Relaxed structures: F-43m ScNiSb(100) on Fd-3m Ge(100)

4 cells of ScNiSb(100) on 5 of Ge(100), with [01-1] along [01-3]; the film is strained by +4.3% and +4.3% in the plane and −2.1% along its normal. The learned potential PET-MAD placed the film on the substrate, for up to three pairs of terminations. DFT then relaxed up to 6 Å on each side of the interface, with the rest of the substrate held and the rest of the film rigid, and the same atoms of each slab alone.

The interface (80 Ge, 10 H, 32 Ni, 32 Sb and 32 Sc atoms), relaxed in r2SCAN+rVV10:
186
Lattice="4.0008 8.0016 0 -8.0016 4.0008 0 0 0 60.48" pbc="T T F"
H -2.807 2.016 7.029
H -1.188 2.007 7.034
H -6.807 6.016 7.029
H -5.189 6.008 7.034
H -2.807 6.016 7.029
H -1.188 6.008 7.034
H 1.194 6.016 7.029
H 2.812 6.008 7.034
H -2.807 10.017 7.029
H -1.188 10.009 7.034
Ge -3.996 2.009 7.973
Ge 0.005 2.009 7.973
Ge -3.996 6.01 7.973
Ge 0.005 6.01 7.973
Ge -3.996 10.011 7.973
Ge 0.003 0.008 9.351
Ge -3.997 4.009 9.351
Ge 0.003 4.009 9.351
Ge -3.997 8.01 9.351
Ge 0.003 8.01 9.351
Ge -5.998 4.005 10.76
Ge -1.997 4.005 10.76
Ge 2.004 4.005 10.76
Ge -1.997 8.006 10.76
Ge 2.004 8.006 10.76
Ge -1.999 2.005 12.181
Ge -6 6.005 12.181
Ge -1.999 6.005 12.181
Ge 2.001 6.005 12.181
Ge -2 10.006 12.181
Ge -4.001 2 13.597
Ge 0 2 13.597
Ge -4.001 6.001 13.597
Ge 0 6.001 13.597
Ge -4.001 10.002 13.597
Ge 0 0 15.012
Ge -4.001 4.001 15.012
Ge 0 4.001 15.012
Ge -4.001 8.002 15.012
Ge 0 8.002 15.012
Ge -6.001 4.001 16.426
Ge -2 4.001 16.426
Ge 2 4.001 16.426
Ge -2 8.002 16.426
Ge 2 8.002 16.426
Ge -2 2 17.841
Ge -6.001 6.001 17.841
Ge -2 6.001 17.841
Ge 2 6.001 17.841
Ge -2 10.002 17.841
Ge -4.001 2 19.255
Ge 0 2 19.255
Ge -4.001 6.001 19.255
Ge 0 6.001 19.255
Ge -4.001 10.002 19.255
Ge 0 0 20.67
Ge -4.001 4.001 20.67
Ge 0 4.001 20.67
Ge -4.001 8.002 20.67
Ge 0 8.002 20.67
Ge -6.001 4.001 22.084
Ge -2 4.001 22.084
Ge 2 4.001 22.084
Ge -2 8.002 22.084
Ge 2 8.002 22.084
Ge -2 2 23.499
Ge -6.001 6.001 23.499
Ge -2 6.001 23.499
Ge 2 6.001 23.499
Ge -2 10.002 23.499
Ge 0.02 2.024 24.93
Ge -4.001 6.018 24.915
Ge -0.017 5.95 24.918
Ge -0.002 9.93 24.898
Ge -3.999 10.082 24.903
Ge -4.02 3.953 26.253
Ge -0.021 7.923 26.341
Ge -3.992 8.078 26.28
Ge 0.01 0.061 26.383
Ge -0.002 3.991 26.412
Ge -2.024 8.007 27.747
Ge -2.087 3.908 27.762
Ge -5.955 4.006 27.766
Ge 1.975 7.972 27.769
Ge -5.934 8.102 27.785
Ge -2.582 5.966 28.96
Ge -5.382 6.051 28.971
Ge -2.846 1.933 29.124
Ge 2.783 6.07 29.214
Ge -1.728 9.996 29.249
Ni 2.01 8.052 30.248
Ni -3.97 6.027 30.726
Sb -0.956 1.945 31.637
Sc -1.812 4.929 31.642
Sb 1.03 6.099 31.643
Sc -6.131 7.116 31.636
Sc -0.134 9.148 31.596
Sc -3.774 10.9 31.57
Sb -4.926 4.07 31.809
Sb -2.994 7.979 31.796
Ni -2.941 2.991 33.189
Ni -6.968 4.995 33.188
Ni -0.954 7.048 33.185
Ni -4.972 9.06 33.179
Sc -0.961 2.007 34.643
Sb -1.946 5.018 34.632
Sc 1.052 6.035 34.644
Sb -5.966 7.026 34.629
Sb 0.048 9.016 34.633
Sb -3.961 11.03 34.626
Sc -4.958 4.009 34.699
Sc -2.955 8.036 34.693
Ni 0.045 4.022 36.132
Ni -3.956 6.022 36.132
Ni 2.045 8.022 36.132
Ni -1.956 10.023 36.132
Sb -0.956 2.021 37.617
Sb -4.956 4.022 37.617
Sc -1.956 5.022 37.617
Sb 1.045 6.022 37.617
Sc -5.957 7.022 37.617
Sb -2.956 8.023 37.617
Sc 0.045 9.023 37.617
Sc -3.956 11.023 37.617
Ni -2.956 3.022 39.103
Ni -6.957 5.022 39.103
Ni -0.955 7.022 39.103
Ni -4.956 9.023 39.103
Sc -0.956 2.021 40.588
Sc -4.956 4.022 40.588
Sb -1.956 5.022 40.588
Sc 1.045 6.022 40.588
Sb -5.957 7.022 40.588
Sc -2.956 8.023 40.588
Sb 0.045 9.023 40.588
Sb -3.956 11.023 40.588
Ni 0.045 4.022 42.073
Ni -3.956 6.022 42.073
Ni 2.045 8.022 42.073
Ni -1.956 10.023 42.073
Sb -0.956 2.021 43.558
Sb -4.956 4.022 43.558
Sc -1.956 5.022 43.558
Sb 1.045 6.022 43.558
Sc -5.957 7.022 43.558
Sb -2.956 8.023 43.558
Sc 0.045 9.023 43.558
Sc -3.956 11.023 43.558
Ni -2.956 3.022 45.043
Ni -6.957 5.022 45.043
Ni -0.955 7.022 45.043
Ni -4.956 9.023 45.043
Sc -0.956 2.021 46.529
Sc -4.956 4.022 46.529
Sb -1.956 5.022 46.529
Sc 1.045 6.022 46.529
Sb -5.957 7.022 46.529
Sc -2.956 8.023 46.529
Sb 0.045 9.023 46.529
Sb -3.956 11.023 46.529
Ni 0.045 4.022 48.014
Ni -3.956 6.022 48.014
Ni 2.045 8.022 48.014
Ni -1.956 10.023 48.014
Sb -0.952 2.017 49.465
Sb -4.95 4.027 49.464
Sc -1.948 5.021 49.506
Sb 1.051 6.028 49.464
Sc -5.955 7.028 49.505
Sb -2.953 8.019 49.465
Sc 0.046 9.029 49.505
Sc -3.949 11.023 49.506
Ni -2.95 3.026 50.938
Ni -6.952 5.026 50.938
Ni -0.95 7.026 50.938
Ni -4.95 9.027 50.938
Sc -0.96 2.001 52.381
Sc -4.935 4.05 52.376
Sc 1.066 6.05 52.376
Sc -2.96 8.003 52.381
Sb -2.003 5.057 52.526
Sb -5.892 7 52.528
Sb 0.109 9 52.528
Sb -4.004 11.058 52.526
Ni 0.048 4.026 53.457
Ni -1.952 10.027 53.457

The strained slab of F-43m ScNiSb(100) alone (32 Ni, 32 Sb and 32 Sc atoms), relaxed in r2SCAN+rVV10:
96
Lattice="4.0008 8.0016 0 -8.0016 4.0008 0 0 0 35.84" pbc="T T F"
Ni -3.943 6.023 6.568
Ni 2.058 8.023 6.568
Sb -0.914 2.084 7.458
Sb -4.976 3.963 7.458
Sb 1.025 5.963 7.458
Sb -2.915 8.086 7.458
Sc -1.921 5.012 7.596
Sc -5.972 7.038 7.596
Sc 0.029 9.039 7.596
Sc -3.921 11.014 7.596
Ni -2.944 3.023 9.05
Ni -6.944 5.024 9.05
Ni -0.943 7.025 9.05
Ni -4.945 9.024 9.05
Sc -0.948 2.014 10.477
Sc -4.939 4.035 10.478
Sb -1.94 5.023 10.514
Sc 1.063 6.035 10.478
Sb -5.947 7.026 10.514
Sc -2.948 8.015 10.477
Sb 0.054 9.027 10.514
Sb -3.94 11.024 10.514
Ni 0.059 4.025 11.979
Ni -3.942 6.025 11.979
Ni 2.059 8.026 11.979
Ni -1.942 10.026 11.979
Sb -0.941 2.024 13.464
Sb -4.942 4.025 13.464
Sc -1.942 5.025 13.464
Sb 1.059 6.025 13.464
Sc -5.942 7.025 13.464
Sb -2.942 8.026 13.464
Sc 0.059 9.026 13.464
Sc -3.942 11.026 13.464
Ni -2.942 3.025 14.949
Ni -6.943 5.025 14.949
Ni -0.942 7.025 14.949
Ni -4.942 9.026 14.949
Sc -0.941 2.024 16.434
Sc -4.942 4.025 16.434
Sb -1.942 5.025 16.434
Sc 1.059 6.025 16.434
Sb -5.942 7.025 16.434
Sc -2.942 8.026 16.434
Sb 0.059 9.026 16.434
Sb -3.942 11.026 16.434
Ni 0.059 4.025 17.919
Ni -3.942 6.025 17.919
Ni 2.059 8.026 17.919
Ni -1.942 10.026 17.919
Sb -0.941 2.024 19.405
Sb -4.942 4.025 19.405
Sc -1.942 5.025 19.405
Sb 1.059 6.025 19.405
Sc -5.942 7.025 19.405
Sb -2.942 8.026 19.405
Sc 0.059 9.026 19.405
Sc -3.942 11.026 19.405
Ni -2.942 3.025 20.89
Ni -6.943 5.025 20.89
Ni -0.942 7.025 20.89
Ni -4.942 9.026 20.89
Sc -0.941 2.024 22.375
Sc -4.942 4.025 22.375
Sb -1.942 5.025 22.375
Sc 1.059 6.025 22.375
Sb -5.942 7.025 22.375
Sc -2.942 8.026 22.375
Sb 0.059 9.026 22.375
Sb -3.942 11.026 22.375
Ni 0.059 4.025 23.86
Ni -3.942 6.025 23.86
Ni 2.059 8.026 23.86
Ni -1.942 10.026 23.86
Sb -0.938 2.021 25.312
Sb -4.936 4.03 25.31
Sb 1.065 6.031 25.31
Sb -2.939 8.022 25.312
Sc -1.934 5.025 25.352
Sc -5.941 7.031 25.352
Sc 0.06 9.032 25.352
Sc -3.934 11.026 25.352
Ni -2.936 3.029 26.785
Ni -6.938 5.029 26.784
Ni -0.936 7.029 26.784
Ni -4.936 9.03 26.785
Sc -0.945 2.005 28.228
Sc -4.921 4.053 28.223
Sc 1.08 6.053 28.223
Sc -2.946 8.006 28.228
Sb -1.989 5.06 28.373
Sb -5.878 7.003 28.374
Sb 0.123 9.004 28.374
Sb -3.99 11.061 28.373
Ni 0.062 4.029 29.304
Ni -1.938 10.03 29.304
